Relaxed structures from a DFT study of Cl substituting for Si at the metastable form of the coincidence interface of C54 TiSi2(001) with N-terminated wurtzite AlN(000-1)

They can include metastable forms and reference structures, such as a clean host or a free molecule. Learned potentials proposed many of the starting structures, and made any amorphous part.

A periodic cell (Al36ClN36Si53Ti27), relaxed in r2SCAN with the first 30 atoms held:
153
Lattice="9.5153 0 0 4.7153 8.2648 0 0.8578 1.5843 25.1035" pbc="T T T"
N 3.264 2.288 20.747
N 4.846 5.055 20.742
N 11.171 5.067 20.727
N 8.016 5.071 20.821
N 9.573 7.799 20.839
N 6.41 7.801 20.876
N 6.425 2.31 20.958
N 9.617 2.317 20.951
N 12.746 7.788 20.97
Al 4.761 3.267 21.393
Al 11.278 3.281 21.377
Al 6.401 5.943 21.395
Al 12.765 5.861 21.38
Al 9.617 5.959 21.353
Al 7.999 8.756 21.404
Al 8.016 3.275 21.486
Al 11.121 8.715 21.503
Al 14.354 8.726 21.539
Si 3.304 4.128 23.579
Ti 5.778 2.685 23.942
Si 5.774 5.519 23.864
Si 10.285 5.495 23.869
Si 7.996 9.505 23.86
Ti 10.445 2.698 23.997
Si 8.1 3.957 23.974
Ti 8.064 6.863 24.004
Ti 12.829 6.898 23.989
Si 5.597 8.288 24.005
Si 10.604 8.311 23.977
Si 12.884 9.576 24.112
Ti 10.813 3.184 0.845
Si 3.614 1.8 0.896
Ti 8.396 7.315 0.945
Si 6.068 0.445 1.003
Si 1.368 0.455 0.955
Si 8.417 1.791 1.008
Ti 6.047 3.192 0.962
Si 3.705 4.578 0.954
Si 8.468 4.579 0.966
Si 5.985 5.927 0.987
Si 10.764 5.923 0.998
Ti 13.171 7.315 1.099
Si 3.724 0.466 3.066
Si 8.468 0.469 3.148
Si 1.255 1.815 3.057
Si 6.023 1.799 3.113
Ti 3.682 3.169 3.088
Ti 8.423 3.201 3.115
Si 10.846 4.54 3.062
Si 6.078 4.578 3.115
Si 3.636 5.882 3.141
Si 8.38 5.935 3.089
Ti 6.024 7.329 3.098
Ti 10.794 7.311 3.113
Ti 2.488 1.13 5.193
Ti 7.249 1.129 5.244
Si 4.894 2.508 5.238
Si 9.66 2.512 5.22
Si 2.452 3.849 5.205
Si 7.205 3.866 5.24
Ti 9.613 5.234 5.188
Si 7.254 6.649 5.215
Si 12.009 6.637 5.218
Si 4.816 7.993 5.23
Si 9.549 7.994 5.206
Ti 4.852 5.244 5.257
Ti 12.022 5.251 7.313
Si 9.656 6.609 7.278
Si 7.154 8.004 7.297
Ti 4.869 1.081 7.374
Ti 9.659 1.12 7.352
Si 2.511 2.518 7.354
Si 7.254 2.517 7.363
Si 4.853 3.837 7.383
Si 9.607 3.875 7.362
Ti 7.208 5.28 7.374
Si 4.849 6.686 7.386
Si 12.005 7.965 7.362
Si 8.421 1.843 9.382
Si 3.609 1.885 9.442
Si 3.749 4.628 9.435
Si 10.807 5.926 9.381
Ti 8.388 7.27 9.355
Si 10.855 8.6 9.417
Si 8.466 4.641 9.467
Si 6.031 8.622 9.547
Ti 10.791 3.131 9.552
Ti 6.101 3.159 9.579
Si 5.993 6.09 9.552
Ti 13.104 7.361 9.685
Ti 4.174 3.302 11.505
Ti 9.619 5.699 11.529
Cl 8.727 8.001 11.53
Si 9.389 0.785 11.585
Si 6.962 0.967 11.582
Ti 8.313 3.227 11.566
Si 6.801 5.271 11.624
Si 12.468 5.642 11.762
Si 11.169 3.632 11.959
N 11.213 8.777 13.345
N 6.419 5.91 13.353
N 14.368 8.723 13.39
N 4.783 3.201 13.499
N 8.05 3.194 13.612
N 9.606 5.995 13.626
N 12.752 6.001 13.556
N 11.172 3.235 13.709
Al 6.413 2.333 14.024
Al 4.828 5.032 14.023
Al 6.424 7.777 14.018
Al 12.761 7.835 14.019
Al 9.598 2.265 14.129
Al 8.045 5.039 14.054
Al 9.59 7.838 14.052
N 7.977 8.749 14.051
Al 3.257 2.297 14.2
Al 11.145 5.111 14.173
N 6.424 2.291 15.936
N 4.841 5.055 15.93
N 6.307 7.746 15.941
N 12.751 7.84 15.916
N 9.604 2.265 16.004
N 7.992 5.056 15.964
N 11.186 5.068 16.039
N 9.674 7.804 15.979
N 3.258 2.375 16.075
Al 7.981 8.71 16.271
Al 4.862 3.228 16.516
Al 8.007 3.209 16.504
Al 11.174 3.225 16.544
Al 6.408 5.968 16.512
Al 9.584 5.999 16.497
Al 12.78 6.004 16.494
Al 11.182 8.742 16.544
Al 14.324 8.706 16.558
N 7.981 8.705 18.315
N 4.88 3.219 18.404
N 8.017 3.21 18.43
N 11.164 3.216 18.422
N 6.426 5.977 18.397
N 9.576 5.984 18.387
N 12.778 6.007 18.384
N 11.187 8.743 18.457
N 14.325 8.729 18.464
Al 3.264 2.27 18.849
Al 4.845 5.06 18.892
Al 8.009 5.06 18.924
Al 11.174 5.069 18.861
Al 6.427 7.812 18.947
Al 9.557 7.82 18.909
Al 6.437 2.308 19.004
Al 9.607 2.302 19.002
Al 12.755 7.807 19.025

A periodic cell (Al36ClN36Si53Ti27), relaxed in r2SCAN with the first 30 atoms held:
153
Lattice="9.5153 0 0 4.7153 8.2648 0 0.8578 1.5843 25.1035" pbc="T T T"
N 3.264 2.288 20.747
N 4.846 5.055 20.742
N 11.171 5.067 20.727
N 8.016 5.071 20.821
N 9.573 7.799 20.839
N 6.41 7.801 20.876
N 6.425 2.31 20.958
N 9.617 2.317 20.951
N 12.746 7.788 20.97
Al 4.761 3.267 21.393
Al 11.278 3.281 21.377
Al 6.401 5.943 21.395
Al 12.765 5.861 21.38
Al 9.617 5.959 21.353
Al 7.999 8.756 21.404
Al 8.016 3.275 21.486
Al 11.121 8.715 21.503
Al 14.354 8.726 21.539
Si 3.304 4.128 23.579
Ti 5.778 2.685 23.942
Si 5.774 5.519 23.864
Si 10.285 5.495 23.869
Si 7.996 9.505 23.86
Ti 10.445 2.698 23.997
Si 8.1 3.957 23.974
Ti 8.064 6.863 24.004
Ti 12.829 6.898 23.989
Si 5.597 8.288 24.005
Si 10.604 8.311 23.977
Si 12.884 9.576 24.112
Si 3.649 1.863 0.907
Ti 10.849 3.252 0.852
Ti 8.435 7.389 0.949
Si 1.406 0.525 0.953
Si 6.107 0.516 1.001
Si 8.456 1.863 1.004
Ti 6.088 3.264 0.957
Si 3.742 4.647 0.954
Si 8.506 4.655 0.963
Si 6.024 6.004 0.986
Si 10.801 5.998 1.006
Ti 13.21 7.387 1.094
Si 3.785 0.556 3.076
Si 8.531 0.555 3.13
Si 1.316 1.897 3.07
Si 6.071 1.89 3.102
Ti 3.73 3.262 3.09
Ti 8.479 3.285 3.104
Si 10.893 4.629 3.077
Si 6.136 4.665 3.099
Si 3.689 5.973 3.137
Si 8.439 6.021 3.103
Ti 6.082 7.412 3.101
Ti 10.849 7.401 3.127
Ti 2.576 1.265 5.216
Ti 7.337 1.274 5.209
Si 4.973 2.654 5.218
Si 9.741 2.662 5.207
Si 2.535 4.012 5.23
Si 7.294 4.015 5.224
Ti 4.941 5.388 5.231
Ti 9.697 5.389 5.223
Si 7.344 6.791 5.222
Si 12.09 6.753 5.239
Si 4.897 8.123 5.213
Si 9.645 8.125 5.239
Ti 9.757 1.255 7.308
Si 2.583 2.683 7.339
Si 7.356 2.664 7.316
Si 4.918 4.007 7.336
Si 4.965 6.825 7.344
Si 12.119 8.126 7.274
Ti 4.965 1.269 7.355
Si 9.694 4.025 7.365
Ti 7.313 5.418 7.364
Ti 12.082 5.411 7.422
Si 9.715 6.795 7.381
Si 7.295 8.137 7.364
Si 8.592 1.997 9.345
Si 10.986 8.716 9.303
Si 3.643 1.971 9.396
Ti 6.19 3.453 9.455
Ti 10.971 3.512 9.511
Si 8.568 4.74 9.452
Si 3.97 4.825 9.529
Si 6.079 6.233 9.497
Si 6.167 8.763 9.519
Si 10.892 6.268 9.565
Ti 8.461 7.449 9.599
Ti 13.306 7.573 9.573
Cl 6.106 1.976 11.33
Ti 4.035 3.225 11.516
Ti 8.318 3.196 11.504
Si 12.513 5.845 11.527
Ti 9.658 5.546 11.611
Si 7.072 5.568 11.555
Si 7.75 8.956 11.693
Si 14.311 8.973 11.701
Si 10.96 2.72 11.871
N 6.43 5.878 13.342
N 12.719 5.897 13.389
N 4.724 3.171 13.527
N 7.936 8.638 13.498
N 14.298 8.6 13.495
N 7.984 3.101 13.585
N 11.128 3.094 13.645
N 9.607 5.884 13.571
N 11.113 8.654 13.751
Al 6.368 2.207 14.041
Al 8.008 4.927 14.029
Al 4.823 4.986 13.975
Al 6.371 7.682 14.02
Al 9.58 7.738 14.05
Al 12.66 7.75 14.027
Al 3.238 2.201 14.132
Al 9.504 2.178 14.134
Al 11.173 4.966 14.093
N 4.821 5.022 15.893
N 7.975 4.988 15.94
N 6.373 7.736 15.918
N 12.759 7.729 15.945
N 3.234 2.221 16.002
N 9.565 2.207 16.007
N 6.396 2.274 15.97
N 11.18 4.988 15.969
N 9.512 7.737 15.969
Al 11.137 8.677 16.403
Al 11.151 3.142 16.51
Al 4.834 3.176 16.479
Al 7.974 3.155 16.516
Al 6.406 5.919 16.489
Al 9.555 5.921 16.474
Al 12.763 5.935 16.499
Al 7.956 8.643 16.515
Al 14.306 8.644 16.542
N 4.844 3.192 18.377
N 8.005 3.18 18.436
N 11.16 3.177 18.392
N 9.573 5.941 18.367
N 6.416 5.95 18.376
N 12.76 5.955 18.382
N 7.966 8.679 18.4
N 11.162 8.699 18.396
N 14.318 8.69 18.452
Al 3.253 2.264 18.884
Al 4.833 5.028 18.891
Al 8 5.029 18.927
Al 11.164 5.029 18.866
Al 9.574 7.779 18.921
Al 6.417 2.265 18.973
Al 9.595 2.269 18.999
Al 6.395 7.774 18.979
Al 12.729 7.778 18.997

A periodic cell (Al36ClN36Si53Ti27), relaxed in r2SCAN with the first 30 atoms held:
153
Lattice="9.5153 0 0 4.7153 8.2648 0 0.8578 1.5843 25.1035" pbc="T T T"
N 3.264 2.288 20.747
N 4.846 5.055 20.742
N 11.171 5.067 20.727
N 8.016 5.071 20.821
N 9.573 7.799 20.839
N 6.41 7.801 20.876
N 6.425 2.31 20.958
N 9.617 2.317 20.951
N 12.746 7.788 20.97
Al 4.761 3.267 21.393
Al 11.278 3.281 21.377
Al 6.401 5.943 21.395
Al 12.765 5.861 21.38
Al 9.617 5.959 21.353
Al 7.999 8.756 21.404
Al 8.016 3.275 21.486
Al 11.121 8.715 21.503
Al 14.354 8.726 21.539
Si 3.304 4.128 23.579
Ti 5.778 2.685 23.942
Si 5.774 5.519 23.864
Si 10.285 5.495 23.869
Si 7.996 9.505 23.86
Ti 10.445 2.698 23.997
Si 8.1 3.957 23.974
Ti 8.064 6.863 24.004
Ti 12.829 6.898 23.989
Si 5.597 8.288 24.005
Si 10.604 8.311 23.977
Si 12.884 9.576 24.112
Ti 10.82 3.181 0.85
Si 3.622 1.793 0.901
Si 3.711 4.577 0.949
Ti 8.403 7.313 0.947
Si 1.375 0.448 0.957
Si 6.075 0.443 1.001
Si 8.424 1.789 1.008
Ti 6.055 3.189 0.96
Si 8.475 4.581 0.967
Si 5.992 5.929 0.988
Si 10.768 5.921 0.998
Ti 13.175 7.312 1.093
Si 3.751 0.463 3.071
Si 8.492 0.466 3.136
Si 1.288 1.807 3.069
Si 6.053 1.795 3.107
Ti 3.71 3.167 3.078
Ti 8.455 3.194 3.113
Si 10.87 4.536 3.066
Si 6.112 4.573 3.101
Si 3.652 5.879 3.133
Si 8.404 5.933 3.097
Ti 6.051 7.325 3.109
Ti 10.82 7.308 3.114
Ti 2.52 1.112 5.213
Ti 7.28 1.11 5.234
Si 4.918 2.496 5.221
Si 9.69 2.492 5.236
Si 2.486 3.831 5.197
Si 7.238 3.856 5.221
Ti 4.883 5.237 5.226
Ti 9.645 5.229 5.198
Si 7.275 6.643 5.231
Si 12.042 6.645 5.217
Si 4.842 8.009 5.234
Si 9.579 7.985 5.21
Si 2.588 2.506 7.349
Si 7.339 2.499 7.327
Si 4.894 3.852 7.337
Ti 12.058 5.236 7.297
Si 9.677 6.618 7.304
Si 4.829 6.685 7.3
Si 7.276 7.983 7.341
Ti 4.953 1.086 7.363
Ti 9.737 1.106 7.41
Si 9.659 3.872 7.356
Ti 7.272 5.25 7.35
Si 12.024 7.97 7.39
Si 5.998 6.206 9.302
Si 3.741 1.852 9.421
Si 8.46 1.852 9.392
Si 3.765 4.626 9.424
Si 10.87 5.932 9.358
Ti 6.134 3.142 9.452
Ti 10.861 3.175 9.5
Si 8.588 4.68 9.465
Ti 8.441 7.313 9.472
Si 10.806 8.529 9.503
Ti 13.168 7.366 9.67
Si 6.128 8.602 9.865
Cl 6.255 4.544 11.409
Ti 4.154 3.218 11.464
Ti 8.311 3.214 11.536
Ti 9.741 5.733 11.54
Si 6.942 0.919 11.586
Si 8.112 8.88 11.592
Si 9.365 0.83 11.656
Si 12.413 5.653 11.725
Si 11.188 3.563 11.946
N 7.952 8.72 13.436
N 14.332 8.741 13.444
N 11.179 8.769 13.359
N 4.76 3.204 13.543
N 9.553 6.003 13.536
N 12.735 5.989 13.525
N 8.023 3.252 13.571
N 11.142 3.229 13.713
N 6.383 5.973 13.895
Al 6.393 2.362 14.021
Al 9.572 7.832 13.988
Al 12.747 7.817 14.021
Al 3.241 2.282 14.103
Al 9.547 2.297 14.124
Al 4.82 5.042 14.093
Al 7.961 5.083 14.118
Al 11.125 5.109 14.137
Al 6.38 7.775 14.051
N 6.419 2.302 15.933
N 9.576 7.849 15.903
N 12.734 7.836 15.92
N 3.236 2.284 15.989
N 9.57 2.285 16
N 4.755 5.032 16.005
N 8.036 5.035 16.018
N 11.158 5.082 16.007
N 6.376 7.894 15.964
Al 6.394 5.994 16.341
Al 4.828 3.21 16.497
Al 7.998 3.217 16.534
Al 11.16 3.217 16.501
Al 9.568 6.007 16.503
Al 12.745 6.003 16.516
Al 7.97 8.73 16.515
Al 11.155 8.753 16.515
Al 14.314 8.741 16.558
N 6.415 5.997 18.328
N 4.858 3.207 18.391
N 8.005 3.211 18.448
N 11.167 3.218 18.391
N 9.578 6.008 18.385
N 12.754 6.016 18.398
N 7.988 8.717 18.399
N 11.167 8.742 18.432
N 14.312 8.737 18.463
Al 3.257 2.296 18.887
Al 4.847 5.07 18.859
Al 7.985 5.079 18.9
Al 11.166 5.072 18.866
Al 9.572 7.818 18.95
Al 6.423 2.309 19.003
Al 9.601 2.309 19.005
Al 6.401 7.796 18.954
Al 12.743 7.813 19.024

A periodic cell (Al36ClN36Si53Ti27), relaxed in r2SCAN with the first 30 atoms held:
153
Lattice="9.5153 0 0 4.7153 8.2648 0 0.8578 1.5843 25.1035" pbc="T T T"
N 3.264 2.288 20.747
N 4.846 5.055 20.742
N 11.171 5.067 20.727
N 8.016 5.071 20.821
N 9.573 7.799 20.839
N 6.41 7.801 20.876
N 6.425 2.31 20.958
N 9.617 2.317 20.951
N 12.746 7.788 20.97
Al 4.761 3.267 21.393
Al 11.278 3.281 21.377
Al 6.401 5.943 21.395
Al 12.765 5.861 21.38
Al 9.617 5.959 21.353
Al 7.999 8.756 21.404
Al 8.016 3.275 21.486
Al 11.121 8.715 21.503
Al 14.354 8.726 21.539
Si 3.304 4.128 23.579
Ti 5.778 2.685 23.942
Si 5.774 5.519 23.864
Si 10.285 5.495 23.869
Si 7.996 9.505 23.86
Ti 10.445 2.698 23.997
Si 8.1 3.957 23.974
Ti 8.064 6.863 24.004
Ti 12.829 6.898 23.989
Si 5.597 8.288 24.005
Si 10.604 8.311 23.977
Si 12.884 9.576 24.112
Ti 10.81 3.185 0.848
Si 3.612 1.797 0.896
Ti 8.393 7.314 0.941
Si 6.067 0.442 1.003
Si 1.369 0.454 0.954
Si 8.415 1.788 1.004
Ti 6.045 3.189 0.958
Si 3.703 4.577 0.953
Si 8.462 4.58 0.965
Si 5.981 5.927 0.984
Si 10.759 5.924 0.997
Ti 13.169 7.312 1.095
Si 3.724 0.464 3.064
Si 8.463 0.465 3.137
Si 1.25 1.812 3.054
Si 6.017 1.797 3.107
Ti 3.673 3.171 3.084
Ti 8.418 3.197 3.106
Si 10.837 4.543 3.07
Si 6.074 4.576 3.102
Si 3.625 5.887 3.139
Si 8.377 5.931 3.086
Ti 6.021 7.326 3.096
Ti 10.789 7.307 3.118
Ti 2.491 1.126 5.183
Ti 7.246 1.126 5.228
Si 4.885 2.508 5.231
Si 9.657 2.52 5.203
Si 2.441 3.848 5.214
Si 7.2 3.866 5.232
Ti 4.848 5.229 5.237
Ti 9.598 5.248 5.201
Si 7.247 6.637 5.203
Si 12.001 6.623 5.23
Si 4.811 7.987 5.207
Si 9.546 7.994 5.216
Ti 9.622 1.12 7.298
Si 2.53 2.5 7.334
Si 7.202 2.527 7.332
Si 9.621 6.638 7.334
Si 4.862 6.667 7.311
Si 7.195 7.982 7.299
Si 11.942 7.985 7.33
Ti 4.868 1.088 7.38
Si 4.845 3.823 7.383
Si 9.591 3.878 7.351
Ti 12.012 5.237 7.356
Ti 7.205 5.278 7.361
Si 8.464 1.943 9.324
Si 6.116 8.698 9.318
Si 10.82 5.963 9.428
Si 3.569 1.772 9.533
Ti 10.808 3.184 9.476
Si 3.807 4.63 9.512
Si 8.48 4.623 9.46
Si 5.945 6.074 9.495
Ti 8.325 7.253 9.543
Ti 13.158 7.313 9.495
Si 10.794 8.51 9.47
Ti 6.122 3.173 9.587
Ti 4.226 3.175 11.523
Ti 8.278 3.202 11.542
Cl 13.659 8.543 11.464
Si 6.976 5.463 11.575
Ti 9.612 5.648 11.558
Si 6.048 1.135 11.672
Si 12.349 5.534 11.703
Si 8.482 8.765 11.659
Si 11.162 3.493 11.95
N 6.436 5.934 13.337
N 7.995 8.729 13.431
N 11.151 8.816 13.392
N 12.746 6.007 13.454
N 4.789 3.244 13.559
N 8.058 3.172 13.576
N 9.604 6.008 13.595
N 11.155 3.213 13.725
Al 8.035 5.023 14.038
Al 4.831 5.078 14.004
Al 6.418 7.777 14.027
Al 12.764 7.866 14.007
Al 3.251 2.288 14.122
Al 6.425 2.369 14.068
Al 11.163 5.1 14.136
Al 9.608 7.825 14.053
N 14.38 8.732 14.079
Al 9.585 2.275 14.225
N 8.001 5.042 15.947
N 4.84 5.087 15.92
N 6.511 7.741 15.95
N 9.597 7.845 15.941
N 12.656 7.788 15.941
N 3.258 2.276 15.998
N 6.434 2.303 15.962
N 11.191 5.067 16.008
N 9.591 2.358 16.091
Al 14.344 8.7 16.267
Al 4.852 3.23 16.477
Al 11.183 3.225 16.535
Al 6.443 5.967 16.511
Al 9.579 5.994 16.475
Al 12.764 6.008 16.508
Al 8.004 8.704 16.53
Al 11.166 8.743 16.545
Al 8.007 3.226 16.554
N 4.864 3.221 18.375
N 11.194 3.221 18.413
N 6.43 5.975 18.395
N 9.581 5.992 18.369
N 12.776 5.997 18.392
N 7.997 8.716 18.41
N 14.336 8.717 18.378
N 8.006 3.22 18.461
N 11.172 8.744 18.455
Al 3.27 2.296 18.888
Al 9.614 2.277 18.95
Al 4.844 5.061 18.888
Al 8.01 5.065 18.934
Al 11.179 5.068 18.865
Al 6.392 7.813 18.946
Al 9.58 7.81 18.949
Al 6.428 2.311 19.003
Al 12.777 7.818 18.983

A periodic cell (Al36ClN36Si53Ti27), relaxed in r2SCAN with the first 30 atoms held:
153
Lattice="9.5153 0 0 4.7153 8.2648 0 0.8578 1.5843 25.1035" pbc="T T T"
N 3.264 2.288 20.747
N 4.846 5.055 20.742
N 11.171 5.067 20.727
N 8.016 5.071 20.821
N 9.573 7.799 20.839
N 6.41 7.801 20.876
N 6.425 2.31 20.958
N 9.617 2.317 20.951
N 12.746 7.788 20.97
Al 4.761 3.267 21.393
Al 11.278 3.281 21.377
Al 6.401 5.943 21.395
Al 12.765 5.861 21.38
Al 9.617 5.959 21.353
Al 7.999 8.756 21.404
Al 8.016 3.275 21.486
Al 11.121 8.715 21.503
Al 14.354 8.726 21.539
Si 3.304 4.128 23.579
Ti 5.778 2.685 23.942
Si 5.774 5.519 23.864
Si 10.285 5.495 23.869
Si 7.996 9.505 23.86
Ti 10.445 2.698 23.997
Si 8.1 3.957 23.974
Ti 8.064 6.863 24.004
Ti 12.829 6.898 23.989
Si 5.597 8.288 24.005
Si 10.604 8.311 23.977
Si 12.884 9.576 24.112
Si 3.624 1.827 0.899
Ti 10.823 3.213 0.851
Ti 8.408 7.346 0.947
Si 1.378 0.483 0.958
Si 6.079 0.473 1.005
Si 8.428 1.821 1.008
Ti 6.06 3.222 0.96
Si 3.716 4.609 0.956
Si 8.479 4.614 0.968
Si 5.997 5.961 0.988
Si 10.773 5.953 1.001
Ti 13.182 7.345 1.099
Si 3.731 0.506 3.073
Si 8.473 0.506 3.148
Si 1.268 1.849 3.068
Si 6.036 1.836 3.109
Ti 3.686 3.208 3.086
Ti 8.433 3.235 3.112
Si 6.088 4.615 3.108
Si 10.853 4.577 3.069
Si 3.632 5.922 3.143
Si 8.383 5.972 3.096
Ti 10.8 7.349 3.122
Ti 6.03 7.366 3.106
Ti 2.51 1.177 5.215
Ti 7.263 1.187 5.249
Si 4.9 2.55 5.226
Si 9.675 2.567 5.22
Si 2.471 3.902 5.211
Si 7.226 3.922 5.23
Ti 4.874 5.308 5.238
Ti 9.626 5.309 5.197
Si 7.271 6.722 5.226
Si 12.027 6.71 5.234
Si 4.823 8.059 5.232
Si 9.565 8.06 5.221
Si 4.928 3.885 7.322
Si 9.601 3.96 7.334
Ti 12.004 5.309 7.309
Si 9.582 6.715 7.318
Ti 4.906 1.154 7.388
Ti 9.68 1.181 7.361
Si 2.552 2.566 7.352
Si 7.261 2.585 7.376
Ti 7.215 5.338 7.35
Si 4.879 6.749 7.351
Si 7.191 8.052 7.384
Si 11.971 8.054 7.389
Si 3.808 4.612 9.292
Si 10.725 6.062 9.325
Si 8.484 1.938 9.388
Ti 10.873 3.401 9.443
Si 8.457 4.658 9.435
Si 3.721 1.897 9.478
Si 5.981 6.115 9.484
Ti 6.095 3.285 9.591
Ti 8.328 7.349 9.597
Ti 13.185 7.449 9.591
Si 10.767 8.567 9.568
Si 6.047 8.689 9.645
Ti 3.989 3.348 11.473
Ti 9.609 5.569 11.511
Cl 3.371 5.887 11.498
Si 6.969 1.009 11.588
Ti 8.302 3.221 11.57
Si 6.993 5.484 11.573
Si 3.1 0.757 11.653
Si 9.457 0.837 11.708
Si 10.961 2.807 11.879
N 11.2 8.744 13.326
N 6.44 5.901 13.351
N 4.766 3.209 13.459
N 9.665 5.933 13.506
N 14.323 8.642 13.472
N 7.984 8.678 13.464
N 11.157 3.147 13.649
N 8.028 3.179 13.625
Al 6.388 2.327 14.004
Al 8.05 5.016 14.034
Al 6.4 7.714 13.992
Al 9.626 7.775 13.95
Al 3.273 2.254 14.11
Al 4.842 5.015 14.086
Al 12.731 7.765 14.104
Al 9.55 2.225 14.153
Al 11.183 5.013 14.191
N 12.759 5.936 14.156
N 6.416 2.266 15.919
N 8.011 5.043 15.94
N 6.395 7.768 15.9
N 9.605 7.804 15.88
N 9.595 2.24 16.014
N 3.262 2.259 15.986
N 4.941 4.981 15.997
N 12.738 7.9 15.995
N 11.1 4.968 16.067
Al 12.776 5.961 16.266
Al 4.87 3.181 16.514
Al 8 3.192 16.495
Al 11.165 3.162 16.543
Al 6.446 5.947 16.517
Al 9.575 5.966 16.495
Al 7.995 8.678 16.476
Al 11.16 8.737 16.536
Al 14.33 8.697 16.562
N 12.775 5.984 18.306
N 4.865 3.187 18.4
N 8.013 3.2 18.424
N 11.179 3.179 18.418
N 6.44 5.98 18.398
N 9.574 5.988 18.381
N 7.989 8.692 18.371
N 11.163 8.729 18.449
N 14.34 8.711 18.465
Al 11.194 5.06 18.827
Al 3.267 2.271 18.889
Al 4.828 5.056 18.855
Al 8.012 5.052 18.93
Al 9.575 7.799 18.948
Al 6.432 2.294 19.007
Al 9.607 2.286 19.004
Al 6.415 7.792 18.979
Al 12.751 7.769 18.976

A periodic cell (Al36ClN36Si53Ti27), relaxed in r2SCAN with the first 30 atoms held:
153
Lattice="9.5153 0 0 4.7153 8.2648 0 0.8578 1.5843 25.1035" pbc="T T T"
N 3.264 2.288 20.747
N 4.846 5.055 20.742
N 11.171 5.067 20.727
N 8.016 5.071 20.821
N 9.573 7.799 20.839
N 6.41 7.801 20.876
N 6.425 2.31 20.958
N 9.617 2.317 20.951
N 12.746 7.788 20.97
Al 4.761 3.267 21.393
Al 11.278 3.281 21.377
Al 6.401 5.943 21.395
Al 12.765 5.861 21.38
Al 9.617 5.959 21.353
Al 7.999 8.756 21.404
Al 8.016 3.275 21.486
Al 11.121 8.715 21.503
Al 14.354 8.726 21.539
Si 3.304 4.128 23.579
Ti 5.778 2.685 23.942
Si 5.774 5.519 23.864
Si 10.285 5.495 23.869
Si 7.996 9.505 23.86
Ti 10.445 2.698 23.997
Si 8.1 3.957 23.974
Ti 8.064 6.863 24.004
Ti 12.829 6.898 23.989
Si 5.597 8.288 24.005
Si 10.604 8.311 23.977
Si 12.884 9.576 24.112
Si 3.611 1.809 0.898
Ti 10.812 3.197 0.853
Ti 8.394 7.326 0.95
Si 1.365 0.466 0.959
Si 6.066 0.453 1.006
Si 8.418 1.802 1.008
Ti 6.046 3.203 0.963
Si 3.703 4.597 0.962
Si 8.466 4.595 0.971
Si 5.981 5.937 0.991
Si 10.763 5.936 1.001
Ti 13.17 7.324 1.1
Si 3.713 0.481 3.076
Si 8.452 0.482 3.144
Si 1.246 1.83 3.063
Si 6.006 1.816 3.115
Ti 3.664 3.188 3.087
Ti 8.403 3.215 3.114
Si 6.065 4.596 3.119
Si 10.823 4.564 3.078
Si 8.364 5.945 3.106
Ti 6.011 7.344 3.106
Ti 10.78 7.325 3.123
Si 3.607 5.905 3.154
Ti 2.476 1.141 5.209
Ti 7.233 1.152 5.239
Si 4.874 2.528 5.241
Si 9.634 2.532 5.209
Si 2.436 3.874 5.2
Ti 9.604 5.282 5.228
Si 7.236 6.67 5.236
Si 4.798 8.018 5.229
Si 9.536 8.01 5.225
Si 7.192 3.885 5.251
Ti 4.833 5.265 5.255
Si 11.997 6.71 5.261
Ti 9.621 1.154 7.323
Si 2.504 2.531 7.345
Si 9.579 3.902 7.344
Ti 12.017 5.259 7.311
Si 7.12 8.006 7.341
Ti 4.843 1.112 7.365
Si 7.18 2.503 7.389
Si 4.804 3.861 7.377
Ti 7.147 5.299 7.388
Si 4.794 6.744 7.376
Si 9.61 6.698 7.394
Si 11.917 8.055 7.427
Si 3.591 1.821 9.443
Si 8.309 1.771 9.376
Si 8.45 4.597 9.441
Si 10.81 5.702 9.351
Ti 10.723 3.117 9.483
Ti 6.066 3.325 9.543
Si 3.75 4.649 9.489
Ti 8.231 7.261 9.516
Si 5.959 8.594 9.507
Si 5.862 6.088 9.555
Ti 13.06 7.376 9.663
Cl 9.79 7.958 11.134
Si 7.244 0.832 11.533
Ti 4.121 3.183 11.51
Ti 8.286 3.173 11.545
Ti 9.655 5.591 11.525
Si 6.989 5.451 11.572
Si 2.781 0.919 11.678
Si 9.667 0.862 11.693
Si 12.387 5.592 11.73
Si 11.171 3.46 11.957
N 6.444 5.901 13.359
N 11.295 8.746 13.38
N 4.816 3.177 13.48
N 12.786 5.954 13.517
N 7.961 8.718 13.46
N 14.398 8.685 13.504
N 8.062 3.188 13.611
N 9.611 5.978 13.592
N 11.157 3.214 13.742
Al 9.635 7.827 13.932
Al 6.452 2.298 13.988
Al 4.863 5.006 13.992
Al 8.05 5.018 14.034
Al 6.436 7.721 14.004
Al 12.796 7.786 14.029
Al 9.582 2.249 14.146
Al 3.269 2.273 14.106
Al 11.166 5.091 14.132
N 6.442 2.276 15.919
N 4.859 5.041 15.911
N 6.418 7.769 15.912
N 9.612 7.837 15.879
N 12.772 7.802 15.928
N 3.273 2.272 15.984
N 9.606 2.251 16.018
N 8.009 5.041 15.95
N 11.199 5.058 16.009
Al 4.874 3.197 16.473
Al 8.014 3.197 16.5
Al 11.189 3.199 16.498
Al 6.437 5.954 16.492
Al 9.589 5.997 16.452
Al 12.793 5.977 16.489
Al 8.008 8.694 16.477
Al 11.184 8.728 16.499
Al 14.351 8.692 16.536
N 4.875 3.205 18.371
N 8.022 3.204 18.425
N 11.186 3.205 18.387
N 6.433 5.975 18.379
N 9.587 5.99 18.354
N 12.786 5.991 18.378
N 7.996 8.701 18.373
N 11.185 8.727 18.424
N 14.342 8.713 18.446
Al 3.272 2.284 18.879
Al 4.851 5.048 18.887
Al 8.018 5.057 18.92
Al 11.181 5.061 18.855
Al 9.585 7.804 18.939
Al 6.441 2.298 18.995
Al 9.617 2.295 18.993
Al 6.419 7.795 18.973
Al 12.762 7.797 19.014
